Relaxed structures from a DFT study of the reaction O2* → 2 O* on Rh(111) precovered with 9.9 O per nm²

They can include metastable forms and reference structures, such as a clean host or a free molecule. Learned potentials proposed many of the starting structures, and made any amorphous part.

A slab (O10Rh64), relaxed in rev-vdW-DF2 with the first 32 atoms held:
74
Lattice="10.7803 0 0 -5.3901 9.336 0 0 0 22.5" pbc="T T F"
Rh 0 1.556 6
Rh 2.695 1.556 6
Rh 5.39 1.556 6
Rh 8.085 1.556 6
Rh -1.347 3.89 6
Rh 1.347 3.89 6
Rh 4.043 3.89 6
Rh 6.738 3.89 6
Rh -2.695 6.224 6
Rh 0 6.224 6
Rh 2.695 6.224 6
Rh 5.39 6.224 6
Rh -4.043 8.558 6
Rh -1.348 8.558 6
Rh 1.348 8.558 6
Rh 4.043 8.558 6
Rh 1.347 0.778 8.2
Rh 4.043 0.778 8.2
Rh 6.738 0.778 8.2
Rh 9.433 0.778 8.2
Rh 0 3.112 8.2
Rh 2.695 3.112 8.2
Rh 5.39 3.112 8.2
Rh 8.085 3.112 8.2
Rh -1.347 5.446 8.2
Rh 1.347 5.446 8.2
Rh 4.043 5.446 8.2
Rh 6.738 5.446 8.2
Rh -2.695 7.78 8.2
Rh 0 7.78 8.2
Rh 2.695 7.78 8.2
Rh 5.39 7.78 8.2
Rh 8.08 4.657 10.35
Rh 2.706 0 10.365
Rh 5.403 0.001 10.38
Rh 8.074 -0.001 10.38
Rh 10.771 0.003 10.371
Rh -1.343 2.34 10.369
Rh 1.349 2.333 10.352
Rh 4.035 2.34 10.377
Rh 6.737 2.31 10.388
Rh 0.001 4.667 10.396
Rh 2.698 4.666 10.398
Rh 5.399 4.658 10.351
Rh -1.337 7.007 10.38
Rh 1.35 6.989 10.38
Rh 4.036 7.006 10.377
Rh 6.739 6.991 10.356
Rh -4.05 8.462 12.501
Rh 0.055 1.538 12.635
Rh 2.619 1.539 12.632
Rh 1.342 3.802 12.616
Rh -1.37 3.904 12.637
Rh 4.057 3.904 12.626
Rh 6.734 3.901 12.645
Rh -2.773 6.253 12.578
Rh 5.459 6.255 12.581
Rh -1.418 8.58 12.614
Rh 4.088 8.576 12.613
Rh 5.376 1.534 12.67
Rh 8.08 1.535 12.658
Rh 1.337 8.629 12.658
Rh -0.03 6.234 12.756
Rh 2.706 6.234 12.754
O 4.198 5.49 13.848
O 3.941 0.776 13.871
O 9.512 0.773 13.868
O 5.382 3.109 13.858
O 8.081 3.106 13.858
O 1.34 5.318 13.866
O -1.515 5.488 13.852
O -0.055 7.866 13.86
O 2.729 7.863 13.862
O 1.336 2.332 13.955
